Relaxed crystal structures

Dy2Cu12Ga5 (R-3m), relaxed in r2SCAN:
{"group": "R-3m", "cell": {"a": 8.612, "c": 12.557}, "sites": [["Dy", "6c", 0, 0, 0.3458], ["Cu", "18f", 0.3023, 0, 0], ["Cu", "18h", 0.1639, 0.8361, 0.487], ["Ga", "6c", 0, 0, 0.0972], ["Ga", "9d", 0.5, 0, 0.5]]}

Sm2Co5Ga2 (R-3m), relaxed in r2SCAN:
{"group": "R-3m", "cell": {"a": 5.216, "c": 35.231}, "sites": [["Sm", "6c", 0, 0, 0.3526], ["Sm", "6c", 0, 0, 0.4505], ["Co", "3a", 0, 0, 0], ["Co", "9d", 0.5, 0, 0.5], ["Co", "18h", 0.1645, 0.8355, 0.9443], ["Ga", "6c", 0, 0, 0.1119], ["Ga", "6c", 0, 0, 0.2231]]}

Sm2Co5Ga2 (R-3m), no spin, relaxed in r2SCAN:
{"group": "R-3m", "cell": {"a": 5.176, "c": 34.274}, "sites": [["Sm", "6c", 0, 0, 0.3529], ["Sm", "6c", 0, 0, 0.4506], ["Co", "3a", 0, 0, 0], ["Co", "9d", 0.5, 0, 0.5], ["Co", "18h", 0.1649, 0.8351, 0.9442], ["Ga", "6c", 0, 0, 0.1112], ["Ga", "6c", 0, 0, 0.2222]]}

Li2Cu3Ga (R-3m), relaxed in r2SCAN:
{"group": "R-3m", "cell": {"a": 4.928, "c": 11.854}, "sites": [["Li", "6c", 0, 0, 0.3758], ["Cu", "9d", 0.5, 0, 0.5], ["Ga", "3a", 0, 0, 0]]}

Li2Zn3Ga (R-3m), relaxed in r2SCAN:
{"group": "R-3m", "cell": {"a": 5.085, "c": 12.592}, "sites": [["Li", "6c", 0, 0, 0.3728], ["Zn", "9d", 0.5, 0, 0.5], ["Ga", "3a", 0, 0, 0]]}

Li2Cu3Ga (R-3m), relaxed in PBEsol:
{"group": "R-3m", "cell": {"a": 4.905, "c": 11.817}, "sites": [["Li", "6c", 0, 0, 0.3763], ["Cu", "9d", 0.5, 0, 0.5], ["Ga", "3a", 0, 0, 0]]}

NbZn3Ga3 (R-3m), relaxed in r2SCAN:
{"group": "R-3m", "cell": {"a": 5.415, "c": 13.824}, "sites": [["Nb", "3a", 0, 0, 0], ["Zn", "9d", 0.5, 0, 0.5], ["Ga", "9e", 0.5, 0, 0]]}

DyGa3 (R-3m), relaxed in r2SCAN:
{"group": "R-3m", "cell": {"a": 6.181, "c": 27.403}, "sites": [["Dy", "6c", 0, 0, 0.1316], ["Dy", "6c", 0, 0, 0.2879], ["Ga", "18h", 0.1412, 0.8588, 0.4567], ["Ga", "18h", 0.1611, 0.8389, 0.0416]]}

Li3Ga7 (R-3m), relaxed in r2SCAN:
{"group": "R-3m", "cell": {"a": 8.45, "c": 17.025}, "sites": [["Li", "18h", 0.1344, 0.8656, 0.2448], ["Ga", "6c", 0, 0, 0.4226], ["Ga", "18h", 0.1063, 0.8937, 0.8857], ["Ga", "18h", 0.1597, 0.8403, 0.6354]]}

Er2GaAl3 (R-3m), relaxed in r2SCAN:
{"group": "R-3m", "cell": {"a": 5.469, "c": 13.428}, "sites": [["Er", "6c", 0, 0, 0.376], ["Ga", "3a", 0, 0, 0], ["Al", "9d", 0.5, 0, 0.5]]}

RbGa7 (R-3m), relaxed in r2SCAN:
{"group": "R-3m", "cell": {"a": 6.628, "c": 28.36}, "sites": [["Rb", "6c", 0, 0, 0.1952], ["Ga", "6c", 0, 0, 0.4554], ["Ga", "18h", 0.1329, 0.8671, 0.6851], ["Ga", "18h", 0.1392, 0.8608, 0.0767]]}

CsGa7 (R-3m), relaxed in r2SCAN:
{"group": "R-3m", "cell": {"a": 6.644, "c": 28.889}, "sites": [["Cs", "6c", 0, 0, 0.1936], ["Ga", "6c", 0, 0, 0.4549], ["Ga", "18h", 0.1329, 0.8671, 0.6848], ["Ga", "18h", 0.1396, 0.8604, 0.0752]]}

NaCu2Ga (R-3m), relaxed in r2SCAN:
{"group": "R-3m", "cell": {"a": 4.189, "c": 15.581}, "sites": [["Na", "3a", 0, 0, 0], ["Cu", "6c", 0, 0, 0.179], ["Ga", "3b", 0, 0, 0.5]]}
